Relaxed structures from a DFT study of Mn substituting for Ni at the coincidence interface of NiAl(110) with O-terminated α-quartz SiO2(0001)

They can include metastable forms and reference structures, such as a clean host or a free molecule. Learned potentials proposed many of the starting structures, and made any amorphous part.

A periodic cell (Al92MnNi91O96Si40, net moment 4 μB), relaxed in r2SCAN with the first 54 atoms held:
320
Lattice="8.5906 0 0 0 20.2483 0 -0.2055 -1.1179 22.9978" pbc="T T T"
Al 0.323 1.729 0.011
Al 5.979 9.548 0.025
Al 0.394 13.598 -0.001
Ni 4.376 11.595 0.145
Ni 4.623 15.631 0.084
Ni 7.573 15.771 0.084
Al 6.074 5.73 0.183
Ni 1.766 19.882 0.2
Ni 4.412 19.917 0.238
Ni 7.407 20.069 0.189
Ni 7.306 3.6 0.286
Ni 2.131 4.267 0.263
Ni 1.568 7.398 0.301
Ni 7.726 11.599 0.334
Ni 4.506 3.777 0.377
Ni 7.671 7.635 0.387
Ni 3.167 9.546 0.438
Ni 1.755 11.624 0.533
O 2.204 10.683 20.132
Si 1.721 12.199 20.113
Si 6.151 -0.818 20.418
Si 1.805 7.101 20.401
Si 5.924 9.851 20.381
Si 6.051 14.707 20.443
Si 1.688 17.089 20.406
Si 5.831 4.633 20.533
Si 1.35 2.234 20.606
O 5.475 0.411 21.19
O 1.165 8.38 21.202
O 6.087 8.532 21.294
O 2.344 15.921 21.348
O 1.01 3.581 21.419
O 5.422 11.062 21.354
O 6.557 13.489 21.383
O 5.229 15.69 21.448
O 6.41 18.176 21.432
O 2.326 6.003 21.451
Al 2.36 9.73 21.535
O 0.728 17.831 21.503
O 6.87 3.853 21.569
O 1.46 12.817 21.64
O 1.416 0.973 21.668
O 4.889 5.296 21.715
Al -0.101 4.444 22.546
Al 3.287 5 22.596
Al 5.874 12.322 22.563
Al 5.809 16.915 22.613
Al 5.644 0.659 22.918
Al 0.334 8.46 22.94
Al 3.006 16.685 22.894
Al 0.069 16.781 22.876
Al 2.833 0.674 22.972
Al 2.891 12.56 22.989
Ni 1.487 14.754 22.977
Ni 4.699 13.736 1.824
Ni 4.662 17.791 1.836
Ni 7.377 17.814 1.773
Ni 7.427 13.738 1.919
Al 3.175 15.747 1.942
Ni 1.737 17.77 1.903
Ni 7.425 1.651 2.009
Al 0.363 3.656 2.034
Al 0.329 15.736 1.969
Al 6.06 15.761 1.976
Al 0.27 19.823 2.043
Ni 1.721 1.561 2.064
Ni 4.569 1.61 2.074
Ni 4.497 5.673 2.064
Ni 7.559 5.654 2.062
Al 3.2 7.736 2.053
Al 6.009 7.651 2.082
Ni 7.482 9.664 2.057
Al 6.047 11.712 2.068
Ni 1.758 13.707 2.098
Al 3.125 19.816 2.12
Al 6.005 19.865 2.057
Al 6.004 3.662 2.202
Ni 1.769 5.703 2.181
Ni 4.723 9.71 2.19
Al 3.271 11.691 2.25
Al 3.117 3.594 2.252
Al 0.374 7.702 2.264
Ni 1.693 9.723 2.31
Al 0.285 11.72 2.318
Al 0.273 17.77 3.92
Al 3.185 17.774 3.939
Al 6.034 13.749 4.046
Ni 1.752 15.751 3.957
Ni 4.624 15.774 3.98
Ni 7.461 15.753 4.004
Al 6.044 17.788 3.959
Al 0.281 1.595 4.095
Al 3.145 1.584 4.132
Al 6.038 1.597 4.11
Ni 7.495 3.622 4.116
Al 0.318 5.646 4.138
Al 6.039 5.639 4.1
Ni 4.611 7.653 4.077
Ni 7.445 7.652 4.103
Al 3.222 13.747 4.079
Al 0.3 13.752 4.113
Ni 1.685 19.812 4.066
Ni 4.608 19.803 4.052
Ni 7.46 19.811 4.057
Ni 1.68 3.614 4.178
Ni 4.599 3.613 4.169
Al 3.165 5.644 4.163
Ni 1.801 7.684 4.164
Al 0.291 9.703 4.214
Al 3.216 9.698 4.197
Al 6.07 9.691 4.159
Ni 1.778 11.719 4.24
Ni 4.666 11.713 4.219
Ni 7.425 11.747 4.219
Ni 1.721 17.804 5.891
Al 0.362 15.752 6.05
Al 3.144 15.761 6.031
Al 6.036 15.759 6.046
Ni 4.584 17.796 5.984
Ni 7.496 17.757 5.989
Ni 4.609 1.618 6.141
Ni 4.626 5.614 6.137
Ni 7.491 5.657 6.134
Al 3.201 7.669 6.147
Al 6.036 7.657 6.125
Al 0.286 19.811 6.101
Al 3.148 19.828 6.057
Al 6.046 19.813 6.068
Ni 1.691 1.587 6.175
Ni 7.479 1.584 6.18
Al 0.298 3.628 6.218
Al 3.125 3.616 6.16
Al 6.075 3.61 6.185
Ni 1.707 5.667 6.171
Al 0.316 7.685 6.154
Ni 1.751 9.718 6.216
Ni 4.638 9.69 6.218
Ni 7.468 9.696 6.174
Al 0.3 11.729 6.242
Al 3.21 11.72 6.22
Al 6.057 11.743 6.243
Ni 1.774 13.722 6.154
Ni 4.616 13.746 6.153
Ni 7.467 13.755 6.173
Al 3.101 17.802 7.937
Ni 4.496 15.785 8.023
Ni 7.588 15.771 8.028
Al 0.366 17.778 7.98
Al 6.025 17.766 7.959
Ni 4.574 19.795 8.017
Al 3.156 1.59 8.128
Ni 4.528 3.61 8.135
Al 6.086 5.635 8.104
Al 3.172 5.651 8.106
Ni 1.798 7.696 8.125
Ni 4.612 7.674 8.141
Ni 7.445 7.678 8.118
Ni 1.731 19.839 8.148
Ni 7.466 19.807 8.15
Al 6.033 1.547 8.158
Al 0.289 1.578 8.225
Al 0.288 5.695 8.232
Al 0.292 9.699 8.194
Al 3.193 9.692 8.194
Al 6.081 9.706 8.166
Al 0.368 13.74 8.159
Al 3.223 13.723 8.202
Al 5.97 13.831 8.24
Ni 1.73 3.637 8.287
Ni 7.568 3.596 8.31
Ni 1.794 11.732 8.263
Ni 4.639 11.707 8.265
Ni 1.799 15.711 8.296
Ni 7.404 11.782 8.355
Ni 6.068 15.831 9.85
Ni 4.538 17.738 9.771
Ni 7.441 17.83 9.794
Ni 4.59 1.621 10.035
Ni 1.832 5.712 9.999
Ni 4.641 5.755 9.954
Ni 4.69 9.663 10.018
Ni 7.499 13.819 9.953
Ni 1.758 17.79 9.97
Ni 1.768 1.621 10.065
Al 5.933 3.694 10.053
Ni 7.394 5.623 10.146
Ni 0.328 7.647 10.056
Ni 7.46 9.621 10.089
Ni 1.711 9.725 10.053
Ni 1.797 13.652 10.111
Al 3.288 -0.448 10.187
Al 6.092 7.685 10.217
Ni 5.898 19.717 10.184
Al 3.259 11.623 10.346
Al 0.303 11.76 10.335
Al 0.249 15.882 10.298
Al 0.295 19.745 10.266
Al 3.151 7.727 10.434
Al 3.316 15.785 10.362
Mn 7.316 1.574 10.482
Al 3.249 3.696 10.477
Al 0.476 3.737 10.612
Al 6.046 11.741 10.577
O 4.565 12.342 11.632
O 7.625 11.331 11.715
O 3.149 14.529 11.668
Al 5.999 17.494 11.677
O 0.17 15.327 11.99
Al 5.372 0.648 12.228
Al 0.929 8.054 12.208
Al 1.426 18.337 12.212
O 0.327 -0.488 12.298
O 3.659 4.117 12.251
Al 5.249 5.394 12.279
O 7.054 5.604 12.311
O 2.754 7.976 12.306
O 0.646 4.216 12.354
O 7.062 1.287 12.539
Si 3.942 13.5 12.662
O 4.609 17.14 12.701
O 7.229 17.354 12.91
O 2.834 19.151 12.853
O 0.458 9.446 13.101
O 4.447 1.698 13.236
Si 8.331 5.214 13.202
O 4.954 6.829 13.176
Si 8.14 10.746 13.191
Si 8.213 16.153 13.232
Si 8.275 0.582 13.351
Si 4 3.171 13.527
O 5.128 14.264 13.482
Si 4.005 18.325 13.55
Si 3.811 7.834 13.556
O 0.605 6.632 13.708
O 2.956 12.71 13.714
O 1.009 17.161 13.684
O 0.397 11.973 13.84
O 5.221 19.474 13.758
O 0.725 1.676 13.916
O 5.276 4.175 13.968
O 4.422 9.268 13.996
O 6.804 10.408 14.01
O 7.568 15.141 14.332
O 7.63 -0.187 14.637
O 7.773 4.613 14.618
O 2.861 3.112 14.666
Si 1.76 12.174 14.698
O 2.966 7.206 14.785
Si 6.095 14.563 14.763
Si 5.711 9.646 14.898
O 3.371 17.712 14.92
Si 6.157 -0.612 15.125
Si 1.681 2.106 15.15
Si 6.3 4.4 15.243
Si 1.437 6.952 15.173
Si 1.816 17.336 15.152
O 2.036 10.76 15.46
O 6.245 13.157 15.537
O 6.295 8.293 15.584
O 2.211 0.73 15.809
O 1.515 13.282 15.848
O 5.464 15.657 15.787
O 1.593 15.905 15.777
O 0.921 8.317 15.864
O 6.127 18.232 15.87
O 5.468 0.543 15.997
O 5.29 10.693 16.043
O 1.162 18.523 16.007
O 6.223 3.073 16.128
O 1.388 5.657 16.118
O 5.817 5.694 16.06
O 0.933 2.982 16.29
Si 1.539 9.67 16.564
Si 6.053 7.162 16.71
Si 5.726 12.115 16.661
Si 1.548 14.616 16.735
Si 1.726 -0.431 16.824
Si 5.768 16.92 16.754
Si 5.683 1.807 16.972
Si 1.223 4.361 17.085
O 2.823 9.264 17.449
O 4.391 12.645 17.388
O 0.359 10.275 17.491
O 4.265 2.184 17.648
O 7.388 7.061 17.625
O 4.761 7.508 17.6
O 0.197 14.696 17.618
O 2.884 14.73 17.631
O 3.009 -0.849 17.694
O 0.491 0.096 17.701
O 6.92 11.943 17.714
O 7.093 16.695 17.654
O 4.442 17.172 17.652
O 2.572 4.197 18
O -0.119 4.631 17.957
O 6.78 1.415 18.062
Si 3.861 8.552 18.45
Si 3.848 13.727 18.444
Si 8.049 11.14 18.524
Si 8.155 15.868 18.542
Si 3.881 18.377 18.591
Si 3.602 3.168 18.744
Si 7.953 5.985 18.689
Si 8.06 0.742 18.76
O 0.818 16.736 19.084
O 4.815 9.61 19.202
O 0.366 12.281 19.246
O 5.12 14.409 19.154
O 5.206 19.077 19.154
O 0.654 6.566 19.428
O 0.192 1.951 19.537
O 4.845 3.893 19.5
O 3.052 7.69 19.562
O 7.333 10.205 19.632
O 2.93 13.098 19.587
O 6.744 5.653 19.702
O 7.595 -0.408 19.783
O 2.771 2.326 19.839
O 2.952 17.922 19.826
O 7.413 15.341 19.86

A periodic cell (Al92MnNi91O96Si40, net moment 4.2 μB), relaxed in r2SCAN with the first 54 atoms held:
320
Lattice="8.5906 0 0 0 20.2483 0 -0.2055 -1.1179 22.9978" pbc="T T T"
Al 0.323 1.729 0.011
Al 5.979 9.548 0.025
Al 0.394 13.598 -0.001
Ni 4.376 11.595 0.145
Ni 4.623 15.631 0.084
Ni 7.573 15.771 0.084
Al 6.074 5.73 0.183
Ni 1.766 19.882 0.2
Ni 4.412 19.917 0.238
Ni 7.407 20.069 0.189
Ni 7.306 3.6 0.286
Ni 2.131 4.267 0.263
Ni 1.568 7.398 0.301
Ni 7.726 11.599 0.334
Ni 4.506 3.777 0.377
Ni 7.671 7.635 0.387
Ni 3.167 9.546 0.438
Ni 1.755 11.624 0.533
O 2.204 10.683 20.132
Si 1.721 12.199 20.113
Si 6.151 -0.818 20.418
Si 1.805 7.101 20.401
Si 5.924 9.851 20.381
Si 6.051 14.707 20.443
Si 1.688 17.089 20.406
Si 5.831 4.633 20.533
Si 1.35 2.234 20.606
O 5.475 0.411 21.19
O 1.165 8.38 21.202
O 6.087 8.532 21.294
O 2.344 15.921 21.348
O 1.01 3.581 21.419
O 5.422 11.062 21.354
O 6.557 13.489 21.383
O 5.229 15.69 21.448
O 6.41 18.176 21.432
O 2.326 6.003 21.451
Al 2.36 9.73 21.535
O 0.728 17.831 21.503
O 6.87 3.853 21.569
O 1.46 12.817 21.64
O 1.416 0.973 21.668
O 4.889 5.296 21.715
Al -0.101 4.444 22.546
Al 3.287 5 22.596
Al 5.874 12.322 22.563
Al 5.809 16.915 22.613
Al 5.644 0.659 22.918
Al 0.334 8.46 22.94
Al 3.006 16.685 22.894
Al 0.069 16.781 22.876
Al 2.833 0.674 22.972
Al 2.891 12.56 22.989
Ni 1.487 14.754 22.977
Ni 4.697 13.745 1.831
Ni 4.658 17.801 1.835
Ni 7.374 17.822 1.77
Ni 7.422 13.749 1.925
Al 3.171 15.755 1.945
Ni 1.734 17.778 1.896
Ni 1.722 1.572 2.049
Ni 7.417 1.663 1.992
Al 0.362 3.672 2.022
Al 0.326 15.745 1.973
Al 6.055 15.773 1.982
Al 0.269 19.835 2.031
Al 6 19.875 2.048
Ni 4.562 1.622 2.056
Ni 4.494 5.686 2.064
Ni 7.555 5.668 2.066
Al 3.194 7.75 2.059
Al 6.005 7.663 2.08
Ni 7.478 9.676 2.051
Al 6.046 11.726 2.071
Ni 1.754 13.718 2.101
Al 3.119 19.826 2.11
Al 3.115 3.613 2.243
Al 6 3.681 2.196
Ni 1.761 5.718 2.183
Ni 4.72 9.724 2.187
Al 0.372 7.722 2.266
Ni 1.692 9.745 2.316
Al 0.278 11.739 2.32
Al 3.269 11.71 2.251
Al 0.272 17.793 3.905
Al 3.17 17.796 3.93
Ni 1.748 15.768 3.972
Ni 4.608 15.805 3.989
Ni 7.456 15.781 4.007
Al 6.035 17.814 3.959
Ni 4.59 19.829 4.032
Ni 7.461 19.838 4.033
Al 0.278 1.627 4.055
Al 3.137 1.615 4.106
Al 6.029 1.627 4.077
Ni 7.494 3.648 4.095
Al 0.311 5.682 4.142
Al 6.032 5.668 4.103
Ni 4.61 7.679 4.079
Ni 7.434 7.68 4.106
Al 0.292 13.778 4.124
Al 3.215 13.775 4.091
Al 6.024 13.783 4.058
Ni 1.681 19.842 4.052
Ni 4.585 3.645 4.154
Ni 1.679 3.654 4.159
Al 3.16 5.683 4.16
Ni 1.793 7.724 4.177
Al 0.274 9.735 4.21
Al 3.22 9.728 4.196
Al 6.063 9.723 4.161
Ni 1.773 11.738 4.236
Ni 4.661 11.747 4.22
Ni 7.413 11.784 4.227
Ni 1.711 17.856 5.89
Al 6.01 15.808 6.038
Ni 7.524 17.796 5.963
Ni 4.531 17.852 5.969
Al 3.127 19.881 6.048
Al 6.037 19.863 6.018
Ni 1.673 1.644 6.121
Ni 7.48 1.644 6.116
Ni 4.597 1.669 6.094
Al 3.116 3.675 6.144
Al 6.062 3.67 6.148
Ni 7.485 5.702 6.146
Al 6.027 7.709 6.132
Al 0.364 15.796 6.068
Al 3.121 15.808 6.068
Al 0.283 19.86 6.077
Al 0.301 3.689 6.183
Ni 1.71 5.729 6.179
Ni 4.604 5.666 6.151
Al 0.298 7.736 6.158
Al 3.201 7.719 6.154
Ni 4.632 9.747 6.228
Ni 1.745 9.751 6.194
Ni 7.454 9.755 6.178
Al 0.291 11.779 6.243
Al 3.204 11.77 6.224
Ni 1.773 13.753 6.154
Ni 4.596 13.805 6.184
Ni 7.447 13.811 6.19
Al 6.041 11.805 6.261
Al 6.032 17.828 7.851
Ni 4.588 -0.367 7.978
Al 3.131 1.655 8.047
Ni 7.543 15.845 8.009
Al 0.357 17.851 8.003
Al 3.067 17.867 7.957
Ni 7.45 -0.354 8.076
Al 6.034 1.63 8.072
Ni 4.533 3.688 8.11
Al 3.151 5.714 8.143
Al 6.079 5.703 8.107
Ni 1.782 7.755 8.123
Ni 7.432 7.762 8.131
Al 0.37 13.831 8.149
Ni 4.482 15.876 8.051
Ni 1.686 -0.345 8.159
Al 0.285 1.661 8.163
Ni 7.542 3.698 8.216
Al 0.275 5.764 8.223
Ni 4.603 7.726 8.159
Al 3.18 9.748 8.19
Al 0.283 9.766 8.195
Al 6.064 9.787 8.178
Ni 1.785 11.79 8.239
Al 3.183 13.812 8.249
Ni 1.716 3.707 8.268
Ni 4.606 11.793 8.301
Al 5.95 13.908 8.288
Ni 7.414 11.865 8.358
Ni 1.795 15.786 8.5
Ni 4.641 17.924 9.679
Ni 7.325 18.024 9.749
Ni 4.563 1.726 9.907
Ni 6.039 15.94 9.871
Ni 1.795 1.678 10.003
Ni 7.383 1.737 10.024
Al 5.977 3.688 10.04
Ni 1.758 5.707 10.026
Ni 4.658 5.765 9.963
Ni 1.705 9.745 10.05
Ni 4.667 9.694 10.028
Ni 7.55 13.897 9.981
Ni 1.765 17.93 10.044
Al 3.285 -0.341 10.131
Ni 7.402 5.654 10.149
Ni 0.315 7.677 10.055
Ni 7.436 9.656 10.099
Ni 5.913 -0.345 10.161
Al 6.079 7.714 10.224
Al 0.107 -0.288 10.344
Al 0.286 11.755 10.337
Al 0.044 16.192 10.253
Al 3.128 7.727 10.42
Al 3.22 11.612 10.372
Al 3.234 3.75 10.481
Al 6.01 11.806 10.549
Al 0.38 3.643 10.611
Mn 1.585 14.061 10.639
Al 3.503 16.321 10.973
O 4.51 12.439 11.625
O 7.584 11.272 11.692
Al 5.983 17.706 11.664
O 3.16 14.704 11.845
Al 5.611 1.153 11.947
O 0.177 15.367 11.888
Al 0.929 8.011 12.212
O 0.205 -0.393 12.297
O 3.634 4.146 12.265
O 0.634 4.176 12.33
Al 5.255 5.389 12.287
O 7.063 5.589 12.312
O 2.755 7.964 12.301
Al 1.348 18.472 12.256
O 4.372 17.197 12.463
Si 3.947 13.545 12.727
O 7.076 1.546 12.8
O 7.048 17.196 12.943
O 4.428 1.696 13.1
O 0.427 9.4 13.096
O 2.676 19.167 13.128
Si 8.338 5.176 13.196
O 4.97 6.833 13.172
Si 8.126 10.711 13.169
Si 8.171 16.108 13.199
Si 8.225 0.659 13.436
Si 4.003 3.155 13.507
Si 3.815 7.827 13.548
O 5.151 14.277 13.526
Si 3.897 18.274 13.602
O 0.624 6.595 13.7
O 2.946 12.74 13.747
O 0.892 17.144 13.677
O 0.408 11.942 13.79
O 5.293 4.152 13.945
O 5.2 19.198 13.87
O 0.798 1.621 13.993
O 4.421 9.264 13.989
O 6.802 10.414 14.024
O 7.633 15.014 14.27
O 7.786 4.591 14.619
O 7.612 -0.246 14.653
O 2.928 3.07 14.702
Si 1.74 12.146 14.696
O 2.976 7.194 14.778
Si 6.151 14.541 14.787
Si 5.706 9.637 14.898
O 3.34 17.407 14.865
Si 1.749 17.258 15.131
Si 6.132 -0.657 15.151
Si 1.746 2.076 15.205
Si 6.306 4.383 15.231
Si 1.449 6.925 15.168
O 2.025 10.73 15.443
O 6.295 8.289 15.584
O 6.254 13.143 15.571
O 5.575 15.691 15.77
O 1.425 15.861 15.794
O 5.429 0.57 15.919
O 2.285 0.723 15.89
O 0.925 8.289 15.86
O 1.464 13.233 15.858
O 5.817 5.69 16.027
O 5.274 10.681 16.042
O 1.213 18.514 15.962
O 6.219 3.081 16.145
O 1.41 5.637 16.12
O 6.18 18.291 16.074
O 0.975 2.966 16.318
Si 1.541 9.642 16.56
Si 6.055 7.146 16.7
Si 5.725 12.088 16.679
Si 1.518 14.567 16.744
Si 1.771 -0.476 16.833
Si 5.823 16.908 16.813
Si 5.691 1.781 16.946
Si 1.25 4.35 17.101
O 2.833 9.248 17.438
O 4.396 12.618 17.411
O 0.37 10.25 17.494
O 7.394 7.036 17.609
O 4.771 7.493 17.604
O 2.904 14.711 17.561
O 0.551 0.023 17.745
O 4.296 2.152 17.676
O 6.922 11.904 17.721
O 0.22 14.605 17.703
O 7.148 16.633 17.685
O 4.488 17.081 17.719
O 3.06 19.304 17.661
O 6.826 1.344 17.985
O 2.605 4.192 18.008
O -0.093 4.621 17.971
Si 3.869 8.541 18.447
Si 3.848 13.73 18.433
Si 8.058 11.112 18.53
Si 8.19 15.814 18.581
Si 3.911 18.319 18.606
Si 8.088 0.711 18.748
Si 7.959 5.976 18.686
Si 3.621 3.148 18.75
O 5.122 14.408 19.149
O 0.85 16.705 19.08
O 4.818 9.607 19.198
O 5.219 19.057 19.155
O 0.36 12.258 19.257
O 0.653 6.574 19.426
O 0.201 1.937 19.524
O 4.857 3.879 19.507
O 3.054 7.689 19.561
O 7.341 10.181 19.639
O 2.903 13.125 19.567
O 6.747 5.649 19.699
O 7.599 -0.407 19.795
O 2.776 2.321 19.847
O 2.961 17.919 19.844
O 7.432 15.336 19.905

A periodic cell (Al92MnNi91O96Si40, net moment 4.9 μB), relaxed in r2SCAN with the first 54 atoms held:
320
Lattice="8.5906 0 0 0 20.2483 0 -0.2055 -1.1179 22.9978" pbc="T T T"
Al 0.323 1.729 0.011
Al 5.979 9.548 0.025
Al 0.394 13.598 -0.001
Ni 4.376 11.595 0.145
Ni 4.623 15.631 0.084
Ni 7.573 15.771 0.084
Al 6.074 5.73 0.183
Ni 1.766 19.882 0.2
Ni 4.412 19.917 0.238
Ni 7.407 20.069 0.189
Ni 7.306 3.6 0.286
Ni 2.131 4.267 0.263
Ni 1.568 7.398 0.301
Ni 7.726 11.599 0.334
Ni 4.506 3.777 0.377
Ni 7.671 7.635 0.387
Ni 3.167 9.546 0.438
Ni 1.755 11.624 0.533
O 2.204 10.683 20.132
Si 1.721 12.199 20.113
Si 6.151 -0.818 20.418
Si 1.805 7.101 20.401
Si 5.924 9.851 20.381
Si 6.051 14.707 20.443
Si 1.688 17.089 20.406
Si 5.831 4.633 20.533
Si 1.35 2.234 20.606
O 5.475 0.411 21.19
O 1.165 8.38 21.202
O 6.087 8.532 21.294
O 2.344 15.921 21.348
O 1.01 3.581 21.419
O 5.422 11.062 21.354
O 6.557 13.489 21.383
O 5.229 15.69 21.448
O 6.41 18.176 21.432
O 2.326 6.003 21.451
Al 2.36 9.73 21.535
O 0.728 17.831 21.503
O 6.87 3.853 21.569
O 1.46 12.817 21.64
O 1.416 0.973 21.668
O 4.889 5.296 21.715
Al -0.101 4.444 22.546
Al 3.287 5 22.596
Al 5.874 12.322 22.563
Al 5.809 16.915 22.613
Al 5.644 0.659 22.918
Al 0.334 8.46 22.94
Al 3.006 16.685 22.894
Al 0.069 16.781 22.876
Al 2.833 0.674 22.972
Al 2.891 12.56 22.989
Ni 1.487 14.754 22.977
Ni 4.701 13.73 1.821
Ni 4.664 17.787 1.84
Ni 7.377 17.81 1.772
Ni 7.429 13.733 1.919
Al 3.176 15.742 1.94
Ni 1.74 17.766 1.904
Ni 7.425 1.646 2.007
Al 0.367 3.65 2.033
Al 0.331 15.732 1.968
Al 6.062 15.756 1.974
Al 0.27 19.817 2.045
Ni 1.724 1.553 2.062
Ni 4.573 1.605 2.073
Ni 7.56 5.647 2.064
Ni 4.501 5.668 2.069
Al 6.013 7.645 2.085
Al 3.203 7.731 2.053
Ni 7.483 9.66 2.058
Al 6.048 11.706 2.066
Ni 1.759 13.701 2.097
Al 3.13 19.808 2.122
Al 6.005 19.858 2.059
Al 3.119 3.588 2.249
Al 6.005 3.656 2.201
Ni 1.772 5.698 2.183
Ni 4.725 9.703 2.192
Al 3.272 11.681 2.248
Al 0.374 7.693 2.267
Ni 1.692 9.715 2.309
Al 0.286 11.711 2.317
Al 0.277 17.761 3.92
Al 3.194 17.763 3.943
Al 6.038 13.737 4.043
Ni 1.758 15.742 3.955
Ni 7.462 15.742 3.999
Ni 4.628 15.757 3.973
Al 6.045 17.777 3.966
Al 0.286 1.583 4.086
Al 3.15 1.572 4.129
Al 6.042 1.587 4.109
Ni 7.5 3.611 4.11
Al 0.323 5.635 4.143
Al 6.041 5.628 4.107
Ni 4.613 7.646 4.079
Ni 7.447 7.639 4.108
Al 0.302 13.741 4.107
Al 3.225 13.736 4.074
Ni 1.696 19.799 4.064
Ni 4.613 19.792 4.064
Ni 7.459 19.8 4.063
Ni 1.689 3.603 4.177
Ni 4.599 3.607 4.164
Al 3.17 5.634 4.166
Ni 1.805 7.672 4.167
Al 0.293 9.69 4.216
Al 3.217 9.685 4.196
Al 6.073 9.678 4.16
Ni 1.781 11.708 4.235
Ni 4.668 11.702 4.214
Ni 7.428 11.733 4.215
Ni 1.734 17.782 5.89
Al 0.365 15.735 6.039
Al 3.147 15.745 6.027
Al 6.047 15.743 6.043
Ni 7.499 17.745 5.985
Ni 4.586 17.783 6.009
Ni 4.616 1.595 6.13
Ni 4.622 5.596 6.149
Ni 7.496 5.633 6.141
Al 6.039 7.635 6.13
Ni 1.775 13.702 6.146
Ni 4.62 13.731 6.142
Al 0.309 19.792 6.09
Al 3.15 19.808 6.067
Al 6.044 19.795 6.09
Ni 1.694 1.574 6.162
Ni 7.493 1.567 6.17
Al 0.308 3.613 6.211
Al 3.137 3.599 6.165
Al 6.075 3.591 6.178
Ni 1.72 5.647 6.181
Al 3.204 7.649 6.153
Al 0.319 7.665 6.157
Ni 1.756 9.698 6.216
Ni 4.642 9.667 6.215
Ni 7.468 9.679 6.179
Al 0.306 11.704 6.238
Al 3.215 11.7 6.215
Al 6.058 11.722 6.239
Ni 7.477 13.729 6.165
Ni 7.61 15.729 8.023
Ni 4.501 15.774 8.004
Al 6.06 17.729 7.981
Al 0.364 17.753 7.962
Al 3.098 17.777 7.969
Al 6.06 1.545 8.146
Al 3.158 1.565 8.094
Al 3.172 5.626 8.135
Al 6.089 5.603 8.11
Ni 1.798 7.669 8.132
Ni 7.447 7.653 8.122
Ni 4.549 19.784 8.075
Ni 7.516 19.778 8.122
Al 0.311 1.574 8.218
Ni 4.539 3.577 8.157
Al 0.294 5.674 8.233
Ni 4.617 7.636 8.151
Al 0.296 9.673 8.194
Al 3.2 9.659 8.191
Al 6.08 9.678 8.168
Al 0.379 13.701 8.154
Al 3.229 13.704 8.188
Al 5.972 13.803 8.222
Ni 1.742 19.814 8.175
Ni 1.742 3.617 8.297
Ni 7.564 3.599 8.275
Ni 1.81 11.7 8.259
Ni 4.64 11.68 8.263
Ni 7.408 11.746 8.342
Ni 1.792 15.685 8.29
Ni 6.073 15.777 9.829
Ni 4.562 17.74 9.803
Ni 7.5 13.775 9.934
Ni 7.515 17.761 9.853
Ni 4.547 1.547 10.025
Ni 1.802 5.649 10.024
Ni 4.666 5.682 9.966
Ni 4.688 9.625 10.018
Ni 1.717 9.689 10.05
Ni 1.685 17.754 9.961
Ni 1.845 1.595 10.054
Al 5.974 3.582 10.077
Ni 7.396 5.578 10.145
Ni 0.327 7.613 10.059
Ni 7.463 9.582 10.09
Ni 1.812 13.615 10.102
Mn 5.999 19.707 10.101
Ni 7.467 1.651 10.155
Al 6.091 7.646 10.221
Al 0.271 -0.398 10.283
Al 0.308 11.728 10.328
Al 0.275 15.776 10.347
Al 3.327 15.757 10.332
Al 3.147 7.668 10.425
Al 3.267 11.587 10.35
Al 3.262 3.668 10.52
Al 3.216 19.717 10.467
Al 0.426 3.612 10.616
Al 6.05 11.711 10.571
O 4.579 12.311 11.633
O 3.17 14.498 11.641
O 7.627 11.301 11.706
Al 5.901 17.148 11.71
Al 5.432 1.202 12.112
O 0.26 15.291 12.066
Al 0.925 8.044 12.205
Al 1.32 18.322 12.182
O 0.297 -0.457 12.311
O 0.641 4.181 12.331
O 3.621 4.165 12.298
Al 5.251 5.419 12.287
O 7.058 5.569 12.304
O 2.752 7.968 12.3
O 7.109 1.422 12.545
O 2.887 19.163 12.516
Si 3.958 13.482 12.65
O 4.53 17.082 12.79
O 7.178 17.249 12.886
O 5 6.899 13.131
O 0.442 9.424 13.113
Si 8.339 5.183 13.19
Si 8.134 10.732 13.19
Si 8.22 16.116 13.264
Si 8.249 0.637 13.352
O 4.48 1.823 13.39
Si 3.815 7.842 13.546
O 5.146 14.252 13.471
Si 3.99 18.412 13.451
Si 3.95 3.286 13.622
O 0.612 6.603 13.699
O 2.964 12.701 13.702
O 0.945 17.233 13.703
O 5.193 19.493 13.729
O 0.396 11.962 13.83
O 0.738 1.69 13.933
O 5.226 4.298 14.027
O 4.392 9.277 14.028
O 6.786 10.415 14.003
O 7.581 15.119 14.378
O 7.595 -0.154 14.619
O 7.774 4.586 14.606
O 2.799 3.185 14.738
Si 1.759 12.183 14.686
O 2.987 7.146 14.755
Si 6.087 14.562 14.775
O 3.24 17.982 14.828
Si 5.701 9.652 14.904
Si 6.115 -0.602 15.081
Si 1.653 2.118 15.191
Si 1.453 6.929 15.158
Si 1.775 17.41 15.156
Si 6.311 4.42 15.267
O 2.03 10.778 15.467
O 6.303 8.304 15.584
O 6.22 13.161 15.556
O 1.699 15.936 15.723
O 2.193 0.727 15.815
O 0.957 8.309 15.84
O 1.519 13.317 15.813
O 5.445 15.673 15.771
O 6.133 18.239 15.836
O 5.445 0.529 16.008
O 6.203 3.067 16.106
O 1.381 5.646 16.117
O 5.884 5.707 16.118
O 5.288 10.692 16.056
O 1.097 18.514 16.099
O 0.892 2.967 16.343
Si 1.539 9.671 16.556
Si 6.072 7.194 16.733
Si 5.714 12.114 16.678
Si 1.571 14.654 16.696
Si 5.756 16.946 16.731
Si 1.7 -0.414 16.853
Si 5.662 1.805 16.961
Si 1.201 4.364 17.102
O 4.38 12.636 17.407
O 2.818 9.277 17.453
O 0.345 10.259 17.478
O 4.245 2.205 17.631
O 4.757 7.525 17.595
O 2.883 14.735 17.628
O 0.203 14.762 17.552
O 4.413 17.211 17.602
O 2.985 -0.816 17.728
O 0.473 0.149 17.71
O 7.395 7.127 17.669
O 6.917 11.945 17.721
O 7.06 16.713 17.662
O 2.549 4.207 18.02
O -0.151 4.66 17.95
O 6.75 1.44 18.074
Si 3.84 13.733 18.45
Si 3.856 8.561 18.45
Si 8.05 11.135 18.519
Si 8.145 15.887 18.525
Si 3.872 18.39 18.586
Si 3.593 3.175 18.744
Si 7.941 6.011 18.7
Si 8.034 0.773 18.769
O 0.805 16.746 19.088
O 4.813 9.616 19.205
O 0.374 12.277 19.232
O 5.111 14.416 19.157
O 5.205 19.068 19.156
O 0.655 6.558 19.438
O 4.839 3.894 19.502
O 0.169 1.973 19.556
O 3.049 7.693 19.558
O 7.335 10.204 19.633
O 2.923 13.109 19.595
O 6.731 5.667 19.707
O 7.589 -0.395 19.782
O 2.767 2.319 19.834
O 7.416 15.319 19.836
O 2.956 17.909 19.822
